Relaxed point defects in Zn2Cd3Mg3S8 (R3m)

Each is one defect in a periodic cell, named by the atoms that it adds and removes. Nearby atoms may have rearranged, and its site needn't be the most stable one. Unless it was free, the lattice is the bulk crystal's, which may come from another functional.

Mg in place of one S atom (Cd12Mg13S31Zn8, charge +1, atomic moments summing to 0.4 μB), relaxed in r2SCAN+rVV10:
64
Lattice="-7.9961 -4.6166 6.5249 0 9.2331 6.5249 -7.9961 4.6166 -6.5249" pbc="T T T"
Zn -7.996 4.61 -6.489
S -7.995 4.64 -4.12
Zn -7.996 9.198 -3.212
S -12.046 2.301 -0.968
S -3.944 2.301 -0.968
S -7.994 2.217 -0.855
S -7.995 9.312 -0.874
S -10.136 5.843 -0.826
S -5.852 5.842 -0.826
Cd -7.994 6.95 -0.179
Cd -12.001 0 0.034
Cd -3.991 -0.001 0.031
Zn -7.995 0.072 0.014
Cd -10.035 3.452 -0.039
Cd -5.954 3.452 -0.038
S -7.995 -0.019 2.363
S -12.04 6.917 2.368
S -3.951 6.917 2.368
S -11.944 -0.048 2.543
S -4.046 -0.048 2.541
S -9.939 3.501 2.521
S -6.055 3.503 2.523
S -7.996 6.968 2.481
S -10.077 10.486 2.517
S -5.913 10.483 2.519
S -14.026 3.493 2.588
S -1.966 3.493 2.588
Zn -7.998 4.631 2.802
Mg -13.971 1.14 3.248
Mg -2.019 1.14 3.247
Mg -10.168 8.191 3.199
Mg -5.824 8.188 3.201
Mg -7.994 11.568 3.223
Mg -9.942 1.142 3.279
Mg -6.048 1.142 3.278
Mg -11.987 4.646 3.293
Mg -4.005 4.646 3.293
Mg -14.023 8.062 3.299
Mg -1.968 8.061 3.299
Mg -7.998 6.79 4.902
S -7.996 -2.44 5.715
S -10.012 1.259 5.709
S -5.972 1.254 5.706
S -11.796 4.515 5.727
S -4.195 4.516 5.727
S -14.087 8.132 5.724
S -9.872 8.066 5.663
S -6.121 8.059 5.665
S -1.904 8.133 5.724
Zn -11.935 2.314 6.513
Zn -4.054 2.315 6.513
Cd -13.852 5.762 6.521
Cd -2.14 5.762 6.52
Cd -9.951 -1.106 6.582
Cd -6.04 -1.109 6.582
Cd -7.99 2.537 6.623
Cd -9.465 5.099 6.616
Cd -6.527 5.092 6.622
S -10.014 5.764 9.029
S -5.976 5.765 9.032
S -7.996 2.181 9.161
Zn -11.928 6.932 9.737
Zn -4.062 6.933 9.737
Mg -7.996 6.907 9.798

Mg in place of one S atom (Cd12Mg13S31Zn8, charge +3, atomic moments summing to 0.4 μB), relaxed in r2SCAN+rVV10:
64
Lattice="-7.9961 -4.6166 6.5249 0 9.2331 6.5249 -7.9961 4.6166 -6.5249" pbc="T T T"
Zn -7.995 4.627 -6.494
S -7.995 4.63 -4.142
Mg -7.995 2.341 -3.31
Zn -7.995 9.188 -3.255
Zn -11.971 2.326 -3.241
Zn -4.019 2.326 -3.241
S -7.996 2.201 -0.865
S -11.986 2.287 -0.932
S -4.005 2.287 -0.932
S -7.995 9.245 -0.927
S -10.118 5.822 -0.832
S -5.871 5.821 -0.831
Cd -7.994 6.907 -0.152
Cd -13.998 3.462 0.019
Cd -9.999 3.459 -0.018
Cd -5.993 3.458 -0.017
Cd -1.994 3.463 0.018
Zn -11.996 6.911 0.01
Zn -3.994 6.911 0.011
Cd -12.088 0.019 0.067
Cd -3.902 0.019 0.067
Zn -7.995 0.113 0.057
S -7.995 -0.018 2.363
S -12.026 6.918 2.353
S -3.964 6.918 2.353
S -11.974 -0.074 2.55
S -4.016 -0.073 2.55
S -14.051 3.484 2.535
S -9.967 3.48 2.531
S -6.024 3.481 2.532
S -1.939 3.485 2.535
S -10.055 10.454 2.515
S -5.935 10.455 2.515
S -7.995 6.859 2.571
Zn -7.996 4.524 2.692
Mg -10.123 8.149 3.15
Mg -13.998 1.142 3.241
Mg -9.97 1.124 3.234
Mg -6.02 1.123 3.234
Mg -1.992 1.143 3.241
Mg -12.029 4.636 3.217
Mg -3.962 4.636 3.217
Mg -5.867 8.15 3.15
Mg -7.996 -2.288 3.295
Mg -13.988 8.051 3.273
Mg -2.002 8.051 3.274
Mg -7.996 6.633 5.01
S -9.859 8.092 5.648
S -6.132 8.091 5.649
S -7.996 -2.427 5.71
S -10.099 1.24 5.66
S -5.891 1.239 5.66
S -11.984 4.462 5.653
S -4.007 4.462 5.653
S -14.11 8.131 5.689
S -1.881 8.131 5.689
Cd -13.977 5.781 6.523
Cd -2.014 5.781 6.523
Cd -7.995 1.959 6.685
Cd -10.248 5.779 6.744
Cd -5.745 5.778 6.745
S -7.995 2.233 9.115
S -10.05 5.796 9.165
S -5.941 5.797 9.165

Mg in place of one S atom (Cd12Mg13S31Zn8, charge -1, atomic moments summing to 0.5 μB), relaxed in r2SCAN+rVV10:
64
Lattice="-7.9961 -4.6166 6.5249 0 9.2331 6.5249 -7.9961 4.6166 -6.5249" pbc="T T T"
Zn -7.997 4.606 -6.495
S -7.998 4.601 -4.115
Zn -4.016 2.317 -3.213
Zn -7.988 9.208 -3.213
S -7.983 2.155 -0.854
S -11.987 2.33 -0.942
S -3.951 2.283 -0.899
S -10.12 5.867 -0.86
S -5.82 5.887 -0.884
S -7.997 9.324 -0.897
Cd -5.983 3.493 -0.119
Cd -7.974 6.96 -0.13
Cd -11.924 0.004 0.001
Cd -9.951 3.496 -0.038
S -7.966 -0.009 2.379
S -5.869 3.448 2.365
S -11.973 6.94 2.379
S -3.953 6.939 2.381
S -7.937 7.029 2.35
S -12.006 -0.092 2.535
S -10.013 3.441 2.54
S -1.906 3.498 2.528
S -5.91 10.433 2.511
S -4.027 -0.078 2.579
S -14.058 3.489 2.558
S -10.076 10.395 2.572
Mg -13.988 1.144 3.216
Mg -9.994 1.062 3.21
Mg -2.019 1.141 3.223
Mg -12.046 4.652 3.223
Mg -8.007 11.509 3.226
Mg -7.875 -2.322 3.283
Mg -6.008 1.186 3.292
Mg -3.943 4.624 3.284
Zn -7.393 4.966 3.325
Mg -9.962 8.05 3.277
Mg -5.952 8.11 3.276
Mg -13.931 8.177 3.27
Mg -1.978 8.072 3.351
Mg -9.302 3.827 4.861
S -7.947 -2.425 5.733
S -9.968 1.346 5.667
S -5.953 1.287 5.74
S -11.722 4.562 5.691
S -4.217 4.555 5.709
S -6.13 7.975 5.696
S -9.869 8.066 5.723
S -14.06 8.172 5.717
Cd -6.852 5.35 5.843
S -1.92 8.126 5.787
Cd -9.939 -1.083 6.511
Cd -5.98 -1.073 6.545
Zn -11.929 2.339 6.533
Zn -4.032 2.373 6.506
Cd -13.879 5.789 6.503
Zn -7.951 9.171 6.504
Cd -2.165 5.733 6.571
Cd -4.103 9.156 6.577
Cd -7.83 2.76 6.871
Cd -9.462 5.756 6.902
S -5.948 5.792 8.884
S -7.944 2.227 9.307
S -10.035 5.831 9.327
Zn -4.093 6.869 9.747

Cd in place of one S atom (Cd13Mg12S31Zn8, charge +2), relaxed in r2SCAN+rVV10:
64
Lattice="-7.9961 -4.6166 6.5249 0 9.2331 6.5249 -7.9961 4.6166 -6.5249" pbc="T T T"
Zn -7.995 4.619 -6.492
S -7.996 4.612 -4.135
Zn -4.028 2.319 -3.251
Zn -11.961 2.321 -3.248
Zn -7.996 9.196 -3.238
S -12.007 2.306 -0.936
S -3.985 2.307 -0.938
S -7.996 9.254 -0.926
S -7.995 2.178 -0.843
S -10.113 5.845 -0.848
S -5.878 5.844 -0.848
Cd -9.998 3.469 -0.057
Cd -5.993 3.47 -0.056
Cd -7.996 6.933 -0.06
Cd -11.996 -0.004 0.022
Zn -7.996 0.015 0.018
Cd -3.993 0 0.022
Cd -1.987 3.473 0.021
Zn -11.984 6.926 0.024
Zn -4.008 6.926 0.024
S -7.996 -0.02 2.365
S -12.003 6.925 2.368
S -3.988 6.924 2.367
S -11.988 -0.073 2.536
S -4.004 -0.072 2.537
S -14.05 3.498 2.537
S -9.956 3.478 2.514
S -6.042 3.482 2.517
S -1.944 3.499 2.538
S -7.996 6.875 2.511
S -10.053 10.411 2.533
S -5.937 10.41 2.533
Zn -8.002 4.615 2.585
Mg -14 1.145 3.231
Mg -9.976 1.111 3.221
Mg -6.016 1.112 3.222
Mg -1.991 1.146 3.231
Mg -12.017 4.642 3.227
Mg -3.977 4.643 3.227
Mg -10.032 8.079 3.223
Mg -5.959 8.078 3.223
Mg -7.995 11.544 3.235
Mg -7.997 -2.288 3.291
Mg -13.967 8.059 3.287
Mg -2.025 8.06 3.285
Cd -7.977 4.596 5.378
S -7.996 -2.427 5.711
S -10.103 1.252 5.66
S -5.891 1.253 5.661
S -11.959 4.484 5.668
S -4.032 4.485 5.669
S -14.096 8.145 5.705
S -9.862 8.132 5.66
S -6.127 8.136 5.66
S -1.895 8.145 5.704
Cd -6.008 -1.144 6.545
Cd -13.977 5.785 6.541
Cd -2.013 5.786 6.54
Cd -7.999 1.953 6.722
Cd -10.244 5.929 6.7
Cd -5.733 5.941 6.711
S -7.996 2.244 9.145
S -10.048 5.795 9.138
S -5.942 5.796 9.144

Cd in place of one S atom (Cd13Mg12S31Zn8, charge +4), relaxed in r2SCAN+rVV10:
64
Lattice="-7.9961 -4.6166 6.5249 0 9.2331 6.5249 -7.9961 4.6166 -6.5249" pbc="T T T"
Zn -7.994 4.612 -6.495
S -7.995 4.624 -4.148
Mg -5.999 5.744 -3.283
Zn -7.996 9.177 -3.271
Zn -11.966 2.306 -3.21
Zn -4.024 2.309 -3.209
S -7.998 2.21 -0.879
S -11.98 2.277 -0.916
S -4.011 2.281 -0.915
S -7.998 9.229 -0.944
S -10.147 5.808 -0.836
S -5.844 5.803 -0.835
Cd -7.994 6.869 -0.291
Cd -5.995 3.45 -0.009
Cd -14.002 3.452 0.021
Cd -10.001 3.455 -0.012
Cd -1.989 3.458 0.019
Zn -12.013 6.907 0.017
Zn -3.979 6.905 0.017
Cd -9.993 10.363 -0.009
Cd -6.005 10.368 -0.013
Cd -12.21 0.061 0.122
Cd -3.773 0.065 0.123
Zn -7.997 0.168 0.102
S -12.034 6.911 2.348
S -3.956 6.911 2.347
S -7.994 -0.01 2.379
S -14.052 3.468 2.535
S -9.967 3.48 2.536
S -6.026 3.478 2.539
S -1.94 3.47 2.534
S -7.994 6.845 2.488
S -10.06 10.444 2.51
S -5.93 10.45 2.506
S -11.969 -0.096 2.573
S -4.019 -0.097 2.574
Zn -7.996 4.511 2.564
Mg -10.139 8.14 3.123
Mg -5.848 8.146 3.117
Mg -9.973 1.126 3.237
Mg -6.016 1.123 3.239
Mg -1.995 1.13 3.242
Mg -12.038 4.633 3.195
Mg -3.955 4.633 3.195
Mg -7.996 11.571 3.198
Mg -7.997 -2.271 3.31
Mg -13.991 8.042 3.256
Mg -1.998 8.039 3.259
Cd -7.986 6.675 4.989
S -11.984 4.447 5.632
S -4.016 4.451 5.633
S -7.997 -2.443 5.714
S -10.102 1.228 5.657
S -5.887 1.223 5.659
S -14.126 8.099 5.673
S -9.901 8.132 5.671
S -6.083 8.147 5.668
S -1.86 8.094 5.676
Cd -7.994 1.836 6.718
Cd -5.407 6.002 6.848
Cd -10.588 5.99 6.85
S -7.994 2.22 9.119
S -10.04 5.795 9.182
S -5.953 5.798 9.179

Cd in place of one S atom (Cd13Mg12S31Zn8, charge -2), loosely relaxed in r2SCAN+rVV10:
64
Lattice="-7.9961 -4.6166 6.5249 0 9.2331 6.5249 -7.9961 4.6166 -6.5249" pbc="T T T"
S -7.986 4.623 -4.134
Zn -4.019 2.301 -3.219
Zn -8.025 9.15 -3.152
S -12.07 2.261 -1.055
S -7.912 2.213 -0.928
S -3.953 2.291 -0.904
S -10.034 5.905 -0.919
S -5.774 5.907 -0.85
S -7.991 9.274 -0.841
Cd -10.023 3.457 -0.357
Cd -5.941 3.525 -0.063
Cd -7.913 6.932 -0.027
Cd -12.023 0.047 0.112
Cd -13.991 3.399 0.086
S -10.194 3.384 2.119
S -7.998 0.015 2.36
S -6.053 3.506 2.422
S -12.001 6.935 2.361
S -3.988 6.937 2.383
S -4.011 -0.05 2.489
S -8.015 6.87 2.459
S -10.058 10.437 2.467
S -5.924 10.367 2.546
S -11.963 -0.06 2.619
S -14.053 3.497 2.609
S -1.99 3.523 2.563
Zn -8.22 4.544 2.877
Mg -6.022 1.189 3.233
Mg -2.014 1.168 3.18
Mg -10.005 8.089 3.208
Mg -7.98 11.519 3.168
Mg -8.009 -2.286 3.297
Mg -13.976 1.15 3.262
Mg -9.936 1.242 3.282
Mg -11.941 4.634 3.266
Mg -4.068 4.644 3.287
Mg -6.006 8.018 3.304
Mg -13.966 8.083 3.352
Cd -8.573 4.025 5.205
S -5.692 1.042 5.64
S -9.938 8.399 5.614
S -9.915 1.345 5.739
S -11.727 4.603 5.717
S -4.232 4.556 5.723
S -6.145 7.954 5.731
S -1.922 8.141 5.702
S -8.029 -2.423 5.752
S -14.087 8.115 5.793
Cd -9.993 -1.017 6.546
Zn -11.849 2.392 6.514
Zn -3.957 2.355 6.475
Cd -13.833 5.701 6.533
Cd -2.154 5.747 6.461
Cd -4.1 9.159 6.481
Zn -0.025 9.219 6.534
Zn -7.934 9.253 6.476
Cd -6.704 5.399 6.727
Cd -9.427 6.156 6.665
Cd -7.367 2.485 6.936
S -10.088 5.833 9.161
S -5.967 5.79 9.168
S -7.978 2.158 9.363
Zn -4.027 6.928 9.685
Mg -9.994 3.477 9.781

Cd in place of one S atom (Cd13Mg12S31Zn8, charge -4), relaxed in r2SCAN+rVV10:
64
Lattice="-7.9961 -4.6166 6.5249 0 9.2331 6.5249 -7.9961 4.6166 -6.5249" pbc="T T T"
S -7.994 4.623 -4.167
Mg -7.996 2.322 -3.268
S -7.999 9.343 -1
S -7.998 2.129 -0.855
S -12.062 2.318 -0.946
S -3.934 2.326 -0.942
S -10.054 5.8 -0.866
S -5.94 5.797 -0.868
Cd -10.003 3.424 -0.074
Cd -5.998 3.426 -0.067
Cd -7.995 7.017 -0.084
Cd -11.954 0.021 0.044
Cd -4.021 0.03 0.049
Zn -11.961 6.891 0.013
Zn -4.032 6.887 0.012
Cd -9.958 10.471 0.075
Cd -6.04 10.47 0.077
S -7.993 7.411 2.34
S -7.994 0.015 2.418
S -10.217 3.337 2.372
S -5.777 3.347 2.379
S -11.982 6.945 2.42
S -4.005 6.945 2.42
S -14.082 3.504 2.542
S -1.903 3.502 2.543
S -12.014 -0.04 2.572
S -3.976 -0.039 2.578
S -10.083 10.504 2.59
S -5.909 10.504 2.591
Mg -14.007 1.182 3.236
Mg -1.981 1.181 3.239
Zn -11.954 -2.261 3.276
Zn -4.043 -2.264 3.272
Mg -12.02 4.63 3.293
Mg -3.962 4.631 3.291
Mg -10.038 8.155 3.336
Mg -5.949 8.154 3.338
Mg -10.003 1.148 3.359
Mg -5.988 1.153 3.359
Zn -8 3.443 3.618
Cd -8.015 5.8 4.541
S -7.993 -2.378 5.698
S -12.228 4.432 5.699
S -3.774 4.436 5.7
S -14.091 8.192 5.667
S -1.893 8.193 5.666
S -10.089 1.296 5.773
S -5.905 1.3 5.774
S -9.915 8.084 5.777
S -6.059 8.099 5.779
Cd -7.991 3.202 6.293
Zn -7.991 -4.567 6.484
Cd -9.976 -1.031 6.548
Cd -6.011 -1.028 6.547
Cd -9.859 5.268 6.511
Cd -6.144 5.304 6.485
Zn -7.993 9.154 6.548
S -7.992 2.263 8.987
S -10.066 5.858 9.113
S -5.927 5.853 9.099
Zn -7.992 0.106 9.738
Mg -9.947 3.488 9.702
Mg -6.038 3.487 9.705
Mg -7.993 6.933 9.766

Cd in place of one S atom (Cd13Mg12S31Zn8, charge +1, atomic moments summing to 0.5 μB), relaxed in r2SCAN+rVV10:
64
Lattice="-7.9961 -4.6166 6.5249 0 9.2331 6.5249 -7.9961 4.6166 -6.5249" pbc="T T T"
S -7.996 4.595 -4.137
Zn -7.997 9.149 -3.254
Zn -11.991 2.324 -3.25
Zn -3.999 2.322 -3.249
S -7.993 2.167 -0.853
S -12.014 2.31 -0.938
S -3.976 2.31 -0.936
S -10.126 5.821 -0.865
S -5.858 5.82 -0.863
S -7.994 9.262 -0.945
Cd -7.992 6.923 -0.148
Cd -11.987 0.004 0.024
Zn -7.994 0.009 0.023
Cd -4.007 0.001 0.019
Cd -9.993 3.454 -0.034
Cd -5.996 3.456 -0.028
Zn -12.021 6.882 0.006
Zn -7.997 13.823 0.026
S -7.996 -0.011 2.373
S -12.004 6.914 2.367
S -3.988 6.914 2.367
S -7.996 7.02 2.364
S -11.956 -0.067 2.539
S -4.036 -0.066 2.535
S -14.035 3.463 2.544
S -9.927 3.503 2.5
S -6.077 3.509 2.508
S -1.96 3.464 2.544
S -10.074 10.429 2.528
S -5.917 10.427 2.532
Zn -8.007 4.785 2.793
Mg -13.985 1.114 3.228
Mg -2.007 1.115 3.226
Mg -11.993 4.621 3.22
Mg -4.002 4.621 3.221
Mg -10.028 8.087 3.204
Mg -5.965 8.084 3.207
Mg -7.996 11.526 3.231
Mg -7.997 -2.287 3.282
Mg -9.961 1.154 3.261
Mg -6.03 1.155 3.257
Mg -13.983 8.037 3.281
Mg -2.008 8.039 3.276
Cd -7.995 4.623 5.371
S -7.998 -2.46 5.704
S -10.045 1.233 5.698
S -5.933 1.221 5.694
S -11.954 4.463 5.668
S -4.034 4.461 5.668
S -14.081 8.134 5.711
S -9.865 8.133 5.652
S -6.129 8.12 5.656
S -1.911 8.135 5.706
Zn -11.96 2.267 6.531
Cd -13.968 5.763 6.536
Cd -2.021 5.765 6.532
Cd -9.96 -1.14 6.551
Cd -6.032 -1.149 6.552
Cd -10.216 5.907 6.673
Cd -5.773 5.896 6.686
Cd -7.981 2.285 6.766
S -10.04 5.784 9.125
S -5.95 5.783 9.136
S -7.995 2.175 9.234

Cd in place of one S atom (Cd13Mg12S31Zn8, charge +3, atomic moments summing to 0.5 μB), relaxed in r2SCAN+rVV10:
64
Lattice="-7.9961 -4.6166 6.5249 0 9.2331 6.5249 -7.9961 4.6166 -6.5249" pbc="T T T"
Zn -7.996 4.628 -6.497
S -7.996 4.632 -4.147
Mg -7.996 2.343 -3.309
Zn -7.995 9.191 -3.259
Zn -11.965 2.326 -3.231
Zn -4.025 2.326 -3.231
S -7.996 2.206 -0.865
S -11.982 2.288 -0.926
S -4.009 2.289 -0.926
S -7.995 9.237 -0.936
S -10.127 5.825 -0.843
S -5.862 5.823 -0.843
Cd -7.994 6.895 -0.167
Zn -7.996 0.106 0.047
Cd -13.995 3.459 0.014
Cd -9.995 3.467 -0.018
Cd -5.996 3.466 -0.018
Cd -1.996 3.461 0.014
Zn -11.994 6.914 0.021
Zn -3.997 6.914 0.021
Cd -12.087 0.016 0.064
Cd -3.902 0.018 0.063
S -7.995 -0.008 2.359
S -12.012 6.927 2.36
S -3.979 6.927 2.36
S -11.974 -0.076 2.549
S -4.016 -0.077 2.548
S -14.051 3.488 2.53
S -9.964 3.486 2.531
S -6.028 3.486 2.531
S -1.94 3.489 2.529
S -7.995 6.876 2.517
S -10.055 10.453 2.514
S -5.936 10.454 2.514
Zn -7.996 4.546 2.68
Mg -13.996 1.144 3.233
Mg -9.972 1.128 3.231
Mg -6.018 1.127 3.231
Mg -1.995 1.145 3.232
Mg -12.028 4.641 3.209
Mg -3.964 4.641 3.209
Mg -10.088 8.142 3.16
Mg -5.903 8.142 3.159
Mg -7.996 -2.273 3.291
Mg -13.981 8.052 3.268
Mg -2.009 8.052 3.268
Cd -7.995 6.277 5.099
S -11.998 4.461 5.646
S -3.994 4.461 5.646
S -9.863 8.122 5.648
S -6.128 8.123 5.648
S -7.996 -2.426 5.705
S -10.105 1.242 5.66
S -5.885 1.24 5.66
S -14.112 8.132 5.685
S -1.878 8.13 5.685
Cd -13.993 5.781 6.524
Cd -1.997 5.779 6.524
Cd -7.995 1.911 6.696
Cd -10.385 5.884 6.773
Cd -5.601 5.888 6.774
S -7.995 2.238 9.115
S -10.048 5.801 9.168
S -5.943 5.802 9.168

Cd in place of one S atom (Cd13Mg12S31Zn8, charge -1, atomic moments summing to 0.5 μB), relaxed in r2SCAN+rVV10:
64
Lattice="-7.9961 -4.6166 6.5249 0 9.2331 6.5249 -7.9961 4.6166 -6.5249" pbc="T T T"
S -7.99 4.614 -4.131
Zn -3.991 2.289 -3.22
Zn -8.028 9.142 -3.176
S -12.038 2.259 -1.027
S -7.904 2.158 -0.89
S -3.901 2.293 -0.903
S -10.013 5.862 -0.926
S -8.029 9.244 -0.865
S -5.76 5.86 -0.849
Cd -9.987 3.432 -0.283
Cd -5.924 3.477 -0.051
Zn -11.91 6.941 -0.068
Cd -7.896 6.906 -0.052
Zn -0.052 0.019 0.022
Cd -11.999 0.031 0.108
Cd -13.99 3.392 0.062
Cd -5.978 10.374 0.052
S -10.146 3.442 2.207
S -12.022 6.958 2.348
S -8.01 0.026 2.369
S -6.078 3.525 2.446
S -8.022 6.905 2.444
S -3.99 6.944 2.37
S -4.027 -0.036 2.489
S -1.986 3.524 2.519
S -10.062 10.447 2.492
S -11.953 -0.069 2.617
S -14.067 3.478 2.581
S -5.919 10.365 2.587
Zn -8.187 4.62 2.874
Mg -6.031 1.195 3.23
Mg -2.013 1.169 3.165
Mg -12.001 4.656 3.235
Mg -10.022 8.099 3.205
Mg -7.981 11.52 3.206
Mg -8.017 -2.261 3.295
Mg -13.977 1.135 3.258
Mg -9.957 1.242 3.272
Mg -4.047 4.647 3.25
Mg -6.005 8.007 3.314
Mg -13.973 8.12 3.373
Cd -8.498 4.061 5.242
S -5.709 1.061 5.641
S -9.915 8.308 5.632
S -8.045 -2.399 5.735
S -9.854 1.489 5.723
S -4.113 4.521 5.68
S -11.94 4.595 5.69
S -1.937 8.165 5.688
S -6.17 7.854 5.755
S -14.103 8.159 5.805
Cd -9.953 -0.918 6.514
Zn -11.87 2.394 6.51
Cd -2.117 5.786 6.49
Cd -9.826 5.977 6.542
Cd -4.126 9.144 6.489
Zn -7.933 9.195 6.508
Cd -6.461 5.297 6.699
Cd -7.224 2.548 7.019
S -10.053 5.825 9.088
S -5.978 5.833 9.159
S -7.973 2.164 9.367
Zn -4.024 6.953 9.708
Mg -9.995 3.472 9.77

Cd in place of one S atom (Cd13Mg12S31Zn8, charge -3, atomic moments summing to 0.5 μB), relaxed in r2SCAN+rVV10:
64
Lattice="-7.9961 -4.6166 6.5249 0 9.2331 6.5249 -7.9961 4.6166 -6.5249" pbc="T T T"
S -7.996 4.634 -4.132
S -7.996 9.356 -1.009
S -7.997 2.14 -0.878
S -12.059 2.301 -0.944
S -3.933 2.302 -0.945
S -10.087 5.83 -0.832
S -5.905 5.83 -0.833
Cd -10.004 3.428 -0.075
Cd -5.989 3.428 -0.077
Cd -7.996 6.998 -0.109
Cd -11.964 -0.013 0.027
Cd -4.023 -0.011 0.03
Zn 0.001 0.002 0.002
Zn -11.999 6.927 0.035
Zn -3.993 6.927 0.035
Cd -13.998 3.517 0.102
Cd -1.994 3.516 0.104
S -7.995 7.773 2.238
S -7.996 -0.027 2.418
S -10.14 3.309 2.389
S -5.849 3.305 2.386
S -11.983 6.927 2.436
S -4.009 6.928 2.436
S -12.002 -0.038 2.557
S -3.987 -0.039 2.559
S -14.045 3.524 2.619
S -1.947 3.524 2.619
S -10.132 10.566 2.556
S -5.859 10.57 2.555
Mg -7.996 11.535 3.22
Zn -11.904 -2.255 3.262
Mg -7.996 -2.331 3.3
Zn -4.086 -2.256 3.263
Mg -9.992 1.107 3.35
Mg -5.998 1.104 3.349
Mg -13.993 1.175 3.261
Mg -1.997 1.176 3.262
Mg -11.938 4.617 3.336
Mg -4.055 4.617 3.335
Mg -10.102 8.248 3.308
Mg -5.888 8.252 3.307
Zn -7.994 3.563 3.628
Cd -7.987 6.004 4.182
S -14.1 8.142 5.686
S -9.9 8.076 5.744
S -6.088 8.082 5.744
S -1.891 8.141 5.686
S -7.996 -2.408 5.757
S -10.118 1.21 5.775
S -5.875 1.212 5.773
S -11.928 4.503 5.774
S -4.062 4.502 5.773
Cd -7.997 2.893 6.175
Cd -9.478 5.388 6.533
Cd -6.509 5.389 6.534
Zn -7.996 9.178 6.538
Cd -13.935 5.763 6.559
Cd -2.057 5.764 6.559
S -7.996 2.272 8.909
S -10.037 5.807 9.107
S -5.954 5.808 9.108
Zn -7.996 0.124 9.728
Mg -9.949 3.451 9.748
Mg -6.042 3.452 9.747

Zn in place of one S atom (Cd12Mg12S31Zn9, charge +2), relaxed in r2SCAN+rVV10:
64
Lattice="-7.9961 -4.6166 6.5249 0 9.2331 6.5249 -7.9961 4.6166 -6.5249" pbc="T T T"
Zn -7.996 4.626 -6.489
S -7.995 4.651 -4.126
Mg -7.995 2.348 -3.304
Zn -7.996 9.212 -3.213
S -11.997 2.268 -0.965
S -3.992 2.267 -0.966
S -7.994 2.232 -0.856
S -7.995 9.301 -0.884
S -10.14 5.851 -0.819
S -5.852 5.852 -0.817
Cd -7.997 6.933 -0.184
Zn -7.997 0.093 0.005
Cd -13.978 3.449 0.047
Cd -10.021 3.467 -0.02
Cd -5.967 3.467 -0.021
Cd -2.011 3.451 0.045
S -7.995 -0.019 2.35
S -12.018 6.924 2.374
S -3.972 6.923 2.374
S -11.965 -0.064 2.538
S -4.025 -0.063 2.537
S -9.951 3.493 2.536
S -6.038 3.493 2.536
S -10.057 10.464 2.515
S -5.933 10.463 2.515
S -14.035 3.512 2.575
S -1.955 3.511 2.573
S -7.995 6.895 2.581
Zn -7.995 4.574 2.82
Mg -9.958 1.128 3.23
Mg -6.033 1.128 3.231
Mg -13.979 1.153 3.25
Mg -2.01 1.153 3.248
Mg -10.115 8.166 3.201
Mg -5.876 8.164 3.2
Mg -7.995 -2.304 3.29
Mg -11.993 4.649 3.289
Mg -3.996 4.649 3.288
Mg -13.981 8.082 3.282
Mg -2.01 8.081 3.283
Zn -7.997 6.608 4.936
S -9.832 8.072 5.648
S -6.159 8.071 5.648
S -7.995 -2.418 5.722
S -10.099 1.231 5.666
S -5.893 1.23 5.668
S -11.822 4.531 5.723
S -4.169 4.532 5.722
S -14.105 8.133 5.7
S -1.888 8.133 5.7
Zn -11.968 2.355 6.545
Zn -4.024 2.355 6.544
Cd -13.877 5.773 6.523
Cd -2.114 5.772 6.522
Cd -9.644 5.492 6.605
Cd -6.345 5.497 6.606
Cd -12.021 9.2 6.561
Cd -3.972 9.201 6.561
Cd -7.996 1.988 6.68
S -7.996 2.25 9.118
S -10.022 5.787 9.061
S -5.968 5.788 9.062
Zn -11.971 6.925 9.746
Zn -4.019 6.927 9.747

Zn in place of one S atom (Cd12Mg12S31Zn9, charge +4), relaxed in r2SCAN+rVV10:
64
Lattice="-7.9961 -4.6166 6.5249 0 9.2331 6.5249 -7.9961 4.6166 -6.5249" pbc="T T T"
Zn -7.996 4.597 -6.49
S -7.995 4.606 -4.14
Mg -9.99 5.731 -3.273
Mg -6 5.731 -3.273
Zn -7.995 9.166 -3.268
Zn -11.975 2.3 -3.226
Zn -4.014 2.3 -3.227
S -7.995 2.191 -0.873
S -11.973 2.298 -0.928
S -4.016 2.297 -0.928
S -7.995 9.244 -0.941
S -10.134 5.804 -0.821
S -5.857 5.804 -0.821
Cd -7.996 6.893 -0.287
Cd -14.007 3.449 0.021
Cd -6.005 3.449 0.004
Cd -9.985 3.45 0.005
Cd -1.984 3.45 0.022
Zn -12.017 6.892 0.009
Zn -3.974 6.892 0.009
Cd -10.003 10.363 -0.003
Cd -5.987 10.363 -0.002
Cd -12.232 0.097 0.117
Cd -3.759 0.096 0.117
Zn -7.995 0.177 0.151
S -12.062 6.884 2.339
S -3.928 6.884 2.338
S -7.995 -0.022 2.41
S -14.054 3.451 2.536
S -9.96 3.479 2.548
S -6.03 3.479 2.547
S -1.937 3.451 2.536
S -10.064 10.431 2.515
S -5.926 10.431 2.516
S -11.966 -0.1 2.561
S -4.024 -0.099 2.56
S -7.994 6.852 2.577
Zn -7.995 4.523 2.666
Mg -10.193 8.126 3.108
Mg -5.796 8.126 3.11
Mg -9.977 1.125 3.242
Mg -6.014 1.125 3.241
Mg -12.041 4.613 3.206
Mg -3.95 4.613 3.206
Mg -7.995 11.55 3.201
Mg -7.996 -2.296 3.31
Mg -14.002 8.035 3.257
Mg -1.989 8.035 3.256
Zn -7.997 7.22 4.801
S -11.982 4.436 5.64
S -4.01 4.437 5.641
S -7.996 -2.459 5.717
S -10.098 1.216 5.657
S -5.892 1.215 5.656
S -14.121 8.093 5.675
S -9.871 8.102 5.659
S -6.121 8.1 5.659
S -1.87 8.093 5.674
Cd -7.995 1.842 6.714
Cd -10.502 5.945 6.804
Cd -5.49 5.945 6.808
S -7.995 2.207 9.117
S -10.038 5.784 9.162
S -5.952 5.784 9.166
